Relaxed surfaces of AcIrGaSn2 (I4mm)

Miller indices refer to the conventional cell with roughly a = 4.7 Å, c = 10.7 Å. A slab's termination, or an adsorbate's site, needn't be the most stable one. Unless it was free, the lattice is the bulk crystal's, which may come from another functional.

A (112) slab (3 Ac, 3 Ga, 3 Ir and 6 Sn atoms), relaxed in RPBE with the first 6 atoms held:
15
Lattice="6.4486 0 0 0 6.7542 0 0 0 22.8299" pbc="T T F"
Sn 4.559 1.789 7.294
Sn 4.559 4.965 7.294
Ir 2.644 0 7.408
Ga 0.262 0 7.746
Ac 1.326 3.377 7.68
Ir 4.166 3.377 9.527
Ac 2.842 0 10.229
Sn 6.108 1.67 10.317
Sn 6.108 5.084 10.317
Ga 2.045 3.377 10.851
Ir 5.854 0 12.452
Ac 4.497 3.377 12.959
Sn 1.301 1.771 13.314
Sn 1.301 4.983 13.314
Ga 3.723 0 13.627

A (112) slab with C added as an adsorbate (3 Ac, 1 C, 3 Ga, 3 Ir and 6 Sn atoms), relaxed in RPBE with the first 9 atoms held:
16
Lattice="6.4486 0 0 0 6.7542 0 0 0 22.8299" pbc="T T F"
Ga 3.741 0 6.642
Sn 1.298 1.779 7.028
Sn 1.298 4.975 7.028
Ac 4.487 3.377 7.34
Ir 5.843 0 7.881
Ga 2.09 3.377 9.527
Ac 2.821 0 9.976
Sn 6.095 1.689 10.007
Sn 6.095 5.066 10.007
Ir 4.184 3.373 10.78
Ga 0.171 0.133 12.448
Ac 1.255 3.441 12.804
Sn 4.576 5.016 12.957
Ir 2.504 0.169 13.166
Sn 4.517 1.89 13.162
C 2.479 5.411 14.128

A (112) slab with C added as an adsorbate (3 Ac, 1 C, 3 Ga, 3 Ir and 6 Sn atoms), relaxed in RPBE with the first 9 atoms held:
16
Lattice="6.4486 0 0 0 6.7542 0 0 0 22.8299" pbc="T T F"
Ga 3.741 0 6.642
Sn 1.298 1.779 7.028
Sn 1.298 4.975 7.028
Ac 4.487 3.377 7.34
Ir 5.843 0 7.881
Ga 2.09 3.377 9.527
Ac 2.821 0 9.976
Sn 6.095 1.689 10.007
Sn 6.095 5.066 10.007
Ir 4.181 3.377 10.755
Ga 0.197 0 12.501
Ac 1.227 3.377 12.733
Sn 4.49 1.752 13.02
Sn 4.49 5.002 13.02
Ir 2.458 0 13.512
C 2.104 0 15.189

A (112) slab with C added as an adsorbate (3 Ac, 1 C, 3 Ga, 3 Ir and 6 Sn atoms), relaxed in RPBE with the first 9 atoms held:
16
Lattice="6.4486 0 0 0 6.7542 0 0 0 22.8299" pbc="T T F"
Ga 3.741 0 6.642
Sn 1.298 1.779 7.028
Sn 1.298 4.975 7.028
Ac 4.487 3.377 7.34
Ir 5.843 0 7.881
Ga 2.09 3.377 9.527
Ac 2.821 0 9.976
Sn 6.095 1.689 10.007
Sn 6.095 5.066 10.007
Ir 4.135 3.305 11.01
C 3.327 1.975 12.066
Ga 0.287 0.156 12.555
Ac 1.183 3.639 12.71
Ir 2.718 0.514 13.02
Sn 4.432 5.197 13.121
Sn 4.832 2.058 13.952

A (112) slab with CH3 added as an adsorbate (3 Ac, 1 C, 3 Ga, 3 H, 3 Ir and 6 Sn atoms), relaxed in RPBE with the first 6 atoms held:
19
Lattice="6.4486 0 0 0 6.7542 0 0 0 22.8299" pbc="T T F"
Sn 4.559 1.789 7.294
Sn 4.559 4.965 7.294
Ir 2.644 0 7.408
Ga 0.262 0 7.746
Ac 1.326 3.377 7.68
Ir 4.166 3.377 9.527
Sn 6.108 1.664 10.289
Sn 6.107 5.09 10.292
Ac 2.852 6.753 10.302
Ga 2.022 3.376 10.835
Ir 5.831 0.003 12.41
Ac 4.486 3.372 12.899
Sn 1.266 1.774 13.265
Sn 1.264 4.979 13.263
Ga 3.804 6.748 13.834
C 3.668 6.739 15.876
H 2.63 6.748 16.232
H 4.194 0.865 16.274
H 4.174 5.843 16.265

A (112) slab with CH3 added as an adsorbate (3 Ac, 1 C, 3 Ga, 3 H, 3 Ir and 6 Sn atoms), relaxed in RPBE with the first 9 atoms held:
19
Lattice="6.4486 0 0 0 6.7542 0 0 0 22.8299" pbc="T T F"
Ga 3.741 0 6.642
Sn 1.298 1.779 7.028
Sn 1.298 4.975 7.028
Ac 4.487 3.377 7.34
Ir 5.843 0 7.881
Ga 2.09 3.377 9.527
Ac 2.821 0 9.976
Sn 6.095 1.689 10.007
Sn 6.095 5.066 10.007
Ir 4.182 3.366 10.711
Ga 0.261 0.179 12.507
Ac 1.258 3.577 12.755
Sn 4.285 1.671 12.938
Sn 4.551 4.989 12.868
Ir 2.462 6.479 13.424
H 0.645 5.115 15.131
C 1.733 5.328 15.098
H 2.279 4.391 15.34
H 1.923 5.992 15.959

A (112) slab with CH3 added as an adsorbate (3 Ac, 1 C, 3 Ga, 3 H, 3 Ir and 6 Sn atoms), relaxed in RPBE with the first 9 atoms held:
19
Lattice="6.4486 0 0 0 6.7542 0 0 0 22.8299" pbc="T T F"
Ga 3.741 0 6.642
Sn 1.298 1.779 7.028
Sn 1.298 4.975 7.028
Ac 4.487 3.377 7.34
Ir 5.843 0 7.881
Ga 2.09 3.377 9.527
Ac 2.821 0 9.976
Sn 6.095 1.689 10.007
Sn 6.095 5.066 10.007
Ir 4.177 3.393 10.727
Ga 0.261 6.575 12.5
Ac 1.261 3.149 12.749
Sn 4.531 1.77 12.892
Sn 4.278 5.099 12.943
Ir 2.443 0.281 13.46
C 1.683 1.163 15.248
H 1.239 2.188 15.28
H 0.9 0.517 15.671
H 2.526 1.202 15.956

A (112) slab (3 Ac, 3 Ga, 3 Ir and 6 Sn atoms), relaxed in RPBE with the first 9 atoms held:
15
Lattice="6.4486 0 0 0 6.7542 0 0 0 22.8299" pbc="T T F"
Ga 3.741 0 6.642
Sn 1.298 1.779 7.028
Sn 1.298 4.975 7.028
Ac 4.487 3.377 7.34
Ir 5.843 0 7.881
Ga 2.09 3.377 9.527
Ac 2.821 0 9.976
Sn 6.095 1.689 10.007
Sn 6.095 5.066 10.007
Ir 4.192 3.381 10.749
Ga 0.27 6.719 12.594
Ac 1.337 3.343 12.653
Ir 2.647 0.04 12.909
Sn 4.59 1.796 13.021
Sn 4.544 4.977 13.001
